Relaxed structures from a DFT study of Hacac adsorbed on Pt(111)

They can include metastable forms and reference structures, such as a clean host or a free molecule. Learned potentials proposed many of the starting structures, and made any amorphous part.

A slab (C5H8O2Pt76), relaxed in rev-vdW-DF2 with the first 38 atoms held:
91
Lattice="12.1874 0 0 -6.0937 10.5546 0 0 0 25" pbc="T T F"
Pt 0 0 6
Pt 4.811 0.555 6
Pt 9.622 1.111 6
Pt 2.245 1.667 6
Pt 7.056 2.222 6
Pt -0.321 2.777 6
Pt 4.49 3.333 6
Pt 9.301 3.889 6
Pt 1.924 4.444 6
Pt 6.735 5 6
Pt -0.641 5.555 6
Pt 4.169 6.111 6
Pt -3.207 6.666 6
Pt 1.604 7.222 6
Pt 6.414 7.777 6
Pt -0.962 8.333 6
Pt 3.849 8.888 6
Pt -3.528 9.444 6
Pt 1.283 9.999 6
Pt 3.207 0.37 8.283
Pt 8.018 0.926 8.283
Pt 0.641 1.481 8.283
Pt 5.452 2.037 8.283
Pt 10.263 2.592 8.283
Pt 2.886 3.148 8.283
Pt 7.697 3.703 8.283
Pt 0.321 4.259 8.283
Pt 5.132 4.814 8.283
Pt -2.245 5.37 8.283
Pt 2.566 5.925 8.283
Pt 7.377 6.481 8.283
Pt 0 7.036 8.283
Pt 4.811 7.592 8.283
Pt -2.566 8.147 8.283
Pt 2.245 8.703 8.283
Pt -5.132 9.258 8.283
Pt -0.321 9.814 8.283
Pt 4.49 10.369 8.283
Pt 1.617 0.185 10.531
Pt 6.424 0.746 10.532
Pt 11.234 1.31 10.536
Pt 3.855 1.847 10.53
Pt 8.677 2.422 10.541
Pt 1.289 2.959 10.531
Pt 6.103 3.522 10.537
Pt 3.538 4.634 10.53
Pt 8.352 5.188 10.532
Pt 0.963 5.739 10.549
Pt 5.78 6.303 10.53
Pt -4.159 7.968 10.534
Pt 5.456 9.074 10.532
Pt 2.896 10.193 10.534
Pt -1.258 4.114 10.581
Pt -1.581 6.857 10.577
Pt 3.178 7.412 10.583
Pt 0.636 8.512 10.604
Pt -1.894 9.603 10.587
Pt 0.013 0.028 12.831
Pt 4.829 0.611 12.821
Pt 9.651 1.144 12.835
Pt 2.263 1.679 12.836
Pt 7.086 2.249 12.836
Pt -0.3 2.801 12.835
Pt 4.523 3.347 12.832
Pt 9.329 3.915 12.842
Pt 1.973 4.413 12.802
Pt 6.757 5.012 12.83
Pt 4.235 6.107 12.83
Pt -3.235 6.669 12.802
Pt 6.421 7.803 12.836
Pt 3.889 8.929 12.834
Pt -3.556 9.485 12.834
Pt 1.317 10.047 12.81
Pt 1.701 7.205 12.881
Pt -0.59 5.593 12.978
Pt -1.028 8.396 12.994
C -0.109 6.377 14.925
O 1.212 6.779 14.89
C -1.052 7.546 14.987
H -2.094 7.289 15.212
H 1.151 8.196 15.483
C -0.622 8.8 15.543
H 0.32 4.42 15.732
H -2.597 9.644 15.689
H 4.839 0.276 15.764
O 0.639 9.038 15.806
H -1.39 4.921 15.907
C -0.348 5.268 15.934
C -1.579 9.821 16.056
H -0.125 5.657 16.945
H -1.566 9.772 17.159

A slab (C5H8O2Pt76), relaxed in rev-vdW-DF2 with the first 38 atoms held:
91
Lattice="12.1874 0 0 -6.0937 10.5546 0 0 0 25" pbc="T T F"
Pt 0 0 6
Pt 4.811 0.555 6
Pt 9.622 1.111 6
Pt 2.245 1.667 6
Pt 7.056 2.222 6
Pt -0.321 2.777 6
Pt 4.49 3.333 6
Pt 9.301 3.889 6
Pt 1.924 4.444 6
Pt 6.735 5 6
Pt -0.641 5.555 6
Pt 4.169 6.111 6
Pt -3.207 6.666 6
Pt 1.604 7.222 6
Pt 6.414 7.777 6
Pt -0.962 8.333 6
Pt 3.849 8.888 6
Pt -3.528 9.444 6
Pt 1.283 9.999 6
Pt 3.207 0.37 8.283
Pt 8.018 0.926 8.283
Pt 0.641 1.481 8.283
Pt 5.452 2.037 8.283
Pt 10.263 2.592 8.283
Pt 2.886 3.148 8.283
Pt 7.697 3.703 8.283
Pt 0.321 4.259 8.283
Pt 5.132 4.814 8.283
Pt -2.245 5.37 8.283
Pt 2.566 5.925 8.283
Pt 7.377 6.481 8.283
Pt 0 7.036 8.283
Pt 4.811 7.592 8.283
Pt -2.566 8.147 8.283
Pt 2.245 8.703 8.283
Pt -5.132 9.258 8.283
Pt -0.321 9.814 8.283
Pt 4.49 10.369 8.283
Pt 1.598 0.191 10.536
Pt 11.205 1.304 10.539
Pt 1.275 2.963 10.537
Pt -1.298 4.069 10.536
Pt 8.34 5.188 10.533
Pt 0.961 5.738 10.533
Pt 5.766 6.301 10.532
Pt -1.608 6.856 10.532
Pt 3.198 7.407 10.532
Pt -4.168 7.971 10.535
Pt 0.634 8.518 10.535
Pt 5.447 9.079 10.538
Pt 2.883 10.192 10.53
Pt 6.409 0.75 10.568
Pt 3.861 1.846 10.596
Pt 8.614 2.404 10.593
Pt 6.099 3.514 10.553
Pt 3.54 4.602 10.575
Pt -1.915 9.659 10.573
Pt -0.014 0.024 12.833
Pt 9.606 1.127 12.847
Pt 2.214 1.685 12.82
Pt -0.35 2.796 12.837
Pt 9.279 3.899 12.838
Pt 1.882 4.469 12.837
Pt 6.746 5.065 12.804
Pt -0.658 5.558 12.83
Pt 4.157 6.184 12.834
Pt -3.214 6.681 12.834
Pt 1.592 7.224 12.837
Pt 6.406 7.814 12.833
Pt -0.973 8.3 12.831
Pt 3.845 8.915 12.833
Pt -3.552 9.452 12.824
Pt 1.312 9.978 12.801
Pt 4.455 3.448 12.863
Pt 4.82 0.483 12.96
Pt 6.991 2.245 12.992
C 6.108 2.178 14.912
O 5.094 3.197 14.946
C 5.46 0.823 14.963
H 6.176 0.024 15.204
H 4.263 2.732 15.432
C 4.19 0.677 15.716
H -1.779 9.067 15.676
H 7.601 3.47 15.793
H 7.983 1.727 15.895
C 7.176 2.47 15.948
O 3.489 1.673 16.011
H -3.394 9.744 16.094
C -2.309 9.872 16.203
H 6.719 2.435 16.955
H -2.071 9.816 17.279

A slab (C5H8O2Pt76), relaxed in rev-vdW-DF2 with the first 38 atoms held:
91
Lattice="12.1874 0 0 -6.0937 10.5546 0 0 0 25" pbc="T T F"
Pt 0 0 6
Pt 4.811 0.555 6
Pt 9.622 1.111 6
Pt 2.245 1.667 6
Pt 7.056 2.222 6
Pt -0.321 2.777 6
Pt 4.49 3.333 6
Pt 9.301 3.889 6
Pt 1.924 4.444 6
Pt 6.735 5 6
Pt -0.641 5.555 6
Pt 4.169 6.111 6
Pt -3.207 6.666 6
Pt 1.604 7.222 6
Pt 6.414 7.777 6
Pt -0.962 8.333 6
Pt 3.849 8.888 6
Pt -3.528 9.444 6
Pt 1.283 9.999 6
Pt 3.207 0.37 8.283
Pt 8.018 0.926 8.283
Pt 0.641 1.481 8.283
Pt 5.452 2.037 8.283
Pt 10.263 2.592 8.283
Pt 2.886 3.148 8.283
Pt 7.697 3.703 8.283
Pt 0.321 4.259 8.283
Pt 5.132 4.814 8.283
Pt -2.245 5.37 8.283
Pt 2.566 5.925 8.283
Pt 7.377 6.481 8.283
Pt 0 7.036 8.283
Pt 4.811 7.592 8.283
Pt -2.566 8.147 8.283
Pt 2.245 8.703 8.283
Pt -5.132 9.258 8.283
Pt -0.321 9.814 8.283
Pt 4.49 10.369 8.283
Pt 1.611 0.186 10.534
Pt 6.415 0.743 10.538
Pt 11.228 1.296 10.539
Pt 3.85 1.847 10.538
Pt 8.66 2.405 10.543
Pt 1.285 2.961 10.543
Pt 6.095 3.517 10.542
Pt -1.284 4.073 10.535
Pt 3.53 4.628 10.542
Pt 8.346 5.183 10.535
Pt 0.965 5.736 10.536
Pt 5.776 6.294 10.54
Pt 3.207 7.408 10.534
Pt -4.165 7.96 10.537
Pt 5.458 9.074 10.538
Pt 2.888 10.18 10.534
Pt -1.588 6.87 10.582
Pt 0.622 8.515 10.583
Pt -1.904 9.611 10.584
Pt 0 0.015 12.835
Pt 4.819 0.592 12.834
Pt 9.637 1.124 12.836
Pt 2.254 1.681 12.839
Pt 7.066 2.239 12.841
Pt -0.313 2.781 12.838
Pt 4.498 3.35 12.839
Pt 9.308 3.897 12.837
Pt 1.935 4.448 12.838
Pt 6.738 5.009 12.835
Pt -0.628 5.536 12.823
Pt 4.183 6.118 12.837
Pt -3.214 6.66 12.819
Pt 1.632 7.218 12.817
Pt 6.415 7.788 12.832
Pt 3.861 8.897 12.831
Pt -3.541 9.47 12.81
Pt 1.307 10.036 12.813
Pt -0.948 8.339 13.051
C -1.002 8.449 15.264
H -3.529 9.441 15.396
H -1.031 9.54 15.38
H 1.468 9.597 15.45
C -2.221 7.741 15.728
C 0.239 7.846 15.699
H 2.369 8.071 15.763
H -4.354 7.911 15.878
H -0.737 6.262 15.981
O -2.175 6.523 16.012
O 0.273 6.595 16.028
C -3.46 8.532 16.016
C 1.46 8.642 15.995
H -3.413 8.843 17.076
H 1.457 8.85 17.081

A slab (C5H8O2Pt76), relaxed in rev-vdW-DF2 with the first 38 atoms held:
91
Lattice="12.1874 0 0 -6.0937 10.5546 0 0 0 25" pbc="T T F"
Pt 0 0 6
Pt 4.811 0.555 6
Pt 9.622 1.111 6
Pt 2.245 1.667 6
Pt 7.056 2.222 6
Pt -0.321 2.777 6
Pt 4.49 3.333 6
Pt 9.301 3.889 6
Pt 1.924 4.444 6
Pt 6.735 5 6
Pt -0.641 5.555 6
Pt 4.169 6.111 6
Pt -3.207 6.666 6
Pt 1.604 7.222 6
Pt 6.414 7.777 6
Pt -0.962 8.333 6
Pt 3.849 8.888 6
Pt -3.528 9.444 6
Pt 1.283 9.999 6
Pt 3.207 0.37 8.283
Pt 8.018 0.926 8.283
Pt 0.641 1.481 8.283
Pt 5.452 2.037 8.283
Pt 10.263 2.592 8.283
Pt 2.886 3.148 8.283
Pt 7.697 3.703 8.283
Pt 0.321 4.259 8.283
Pt 5.132 4.814 8.283
Pt -2.245 5.37 8.283
Pt 2.566 5.925 8.283
Pt 7.377 6.481 8.283
Pt 0 7.036 8.283
Pt 4.811 7.592 8.283
Pt -2.566 8.147 8.283
Pt 2.245 8.703 8.283
Pt -5.132 9.258 8.283
Pt -0.321 9.814 8.283
Pt 4.49 10.369 8.283
Pt 1.614 0.185 10.539
Pt 11.222 1.295 10.537
Pt 1.29 2.956 10.543
Pt -1.282 4.062 10.537
Pt 8.346 5.177 10.533
Pt 0.979 5.725 10.538
Pt 5.776 6.294 10.529
Pt -1.595 6.84 10.538
Pt 3.213 7.396 10.535
Pt -4.163 7.957 10.539
Pt 0.648 8.51 10.535
Pt 5.456 9.072 10.539
Pt -1.916 9.622 10.525
Pt 2.891 10.182 10.538
Pt 6.427 0.754 10.567
Pt 3.863 1.865 10.566
Pt 8.627 2.403 10.592
Pt 6.092 3.509 10.574
Pt 3.555 4.599 10.579
Pt 0.012 -0.001 12.833
Pt 4.807 0.514 12.795
Pt 9.642 1.109 12.828
Pt 2.253 1.666 12.834
Pt -0.304 2.778 12.835
Pt 9.329 3.896 12.834
Pt 1.949 4.437 12.842
Pt 6.761 5.041 12.798
Pt -0.62 5.553 12.833
Pt 4.182 6.118 12.823
Pt -3.186 6.67 12.833
Pt 1.62 7.21 12.833
Pt 6.427 7.79 12.831
Pt -0.946 8.318 12.829
Pt 3.861 8.891 12.834
Pt -3.521 9.442 12.831
Pt 1.299 9.98 12.82
Pt 7.045 2.238 13.005
Pt 4.524 3.329 13.032
C 6.495 2.599 15.04
C 5.046 3.025 15.15
H 7.169 3.424 15.309
H 5.438 5.152 15.424
H 4.659 1.203 15.626
H 9 1.8 15.635
O 4.168 2.089 15.6
C 6.882 1.311 15.686
H 3.747 4.651 15.742
C 4.801 4.356 15.835
O 6.054 0.401 15.87
H 8.604 0.117 16.145
C 8.293 1.169 16.191
H 5.031 4.227 16.908
H 8.305 1.482 17.25

A slab (C5H8O2Pt76), relaxed in rev-vdW-DF2 with the first 38 atoms held:
91
Lattice="12.1874 0 0 -6.0937 10.5546 0 0 0 25" pbc="T T F"
Pt 0 0 6
Pt 4.811 0.555 6
Pt 9.622 1.111 6
Pt 2.245 1.667 6
Pt 7.056 2.222 6
Pt -0.321 2.777 6
Pt 4.49 3.333 6
Pt 9.301 3.889 6
Pt 1.924 4.444 6
Pt 6.735 5 6
Pt -0.641 5.555 6
Pt 4.169 6.111 6
Pt -3.207 6.666 6
Pt 1.604 7.222 6
Pt 6.414 7.777 6
Pt -0.962 8.333 6
Pt 3.849 8.888 6
Pt -3.528 9.444 6
Pt 1.283 9.999 6
Pt 3.207 0.37 8.283
Pt 8.018 0.926 8.283
Pt 0.641 1.481 8.283
Pt 5.452 2.037 8.283
Pt 10.263 2.592 8.283
Pt 2.886 3.148 8.283
Pt 7.697 3.703 8.283
Pt 0.321 4.259 8.283
Pt 5.132 4.814 8.283
Pt -2.245 5.37 8.283
Pt 2.566 5.925 8.283
Pt 7.377 6.481 8.283
Pt 0 7.036 8.283
Pt 4.811 7.592 8.283
Pt -2.566 8.147 8.283
Pt 2.245 8.703 8.283
Pt -5.132 9.258 8.283
Pt -0.321 9.814 8.283
Pt 4.49 10.369 8.283
Pt 1.607 0.179 10.525
Pt 6.417 0.736 10.538
Pt 11.222 1.283 10.53
Pt 3.852 1.851 10.531
Pt 8.661 2.4 10.523
Pt 1.288 2.96 10.536
Pt 6.108 3.524 10.539
Pt -1.275 4.073 10.537
Pt 3.536 4.631 10.535
Pt 5.782 6.295 10.542
Pt 3.206 7.401 10.534
Pt 5.461 9.061 10.537
Pt 2.88 10.167 10.537
Pt 8.361 5.217 10.582
Pt 0.953 5.738 10.561
Pt -1.592 6.852 10.588
Pt -4.149 7.943 10.576
Pt 0.613 8.508 10.584
Pt -1.915 9.615 10.556
Pt -0.001 0 12.831
Pt 4.822 0.588 12.819
Pt 9.627 1.103 12.829
Pt 2.259 1.679 12.831
Pt 7.059 2.224 12.835
Pt -0.305 2.745 12.81
Pt 4.501 3.345 12.832
Pt 9.284 3.85 12.788
Pt 1.962 4.44 12.83
Pt 6.737 5.005 12.836
Pt 4.194 6.117 12.838
Pt 1.638 7.237 12.833
Pt 6.416 7.786 12.843
Pt 3.854 8.895 12.832
Pt -3.552 9.492 12.801
Pt 1.29 10.006 12.839
Pt -0.583 5.52 12.866
Pt -3.163 6.686 12.993
Pt -0.97 8.379 13.008
C -2.543 7.067 15.013
O -1.046 5.22 15.104
C -1.419 8.101 15.089
H -2.785 9.78 15.309
C -2.2 5.69 15.365
H -0.09 6.747 15.452
H -3.467 7.432 15.482
H -1.067 10.168 15.628
O -0.239 7.698 15.679
C -1.846 9.402 15.741
H 9.182 3.785 15.935
H 7.985 5.132 15.948
C 9.026 4.851 16.151
H -1.996 9.213 16.819
H 9.228 5.019 17.224
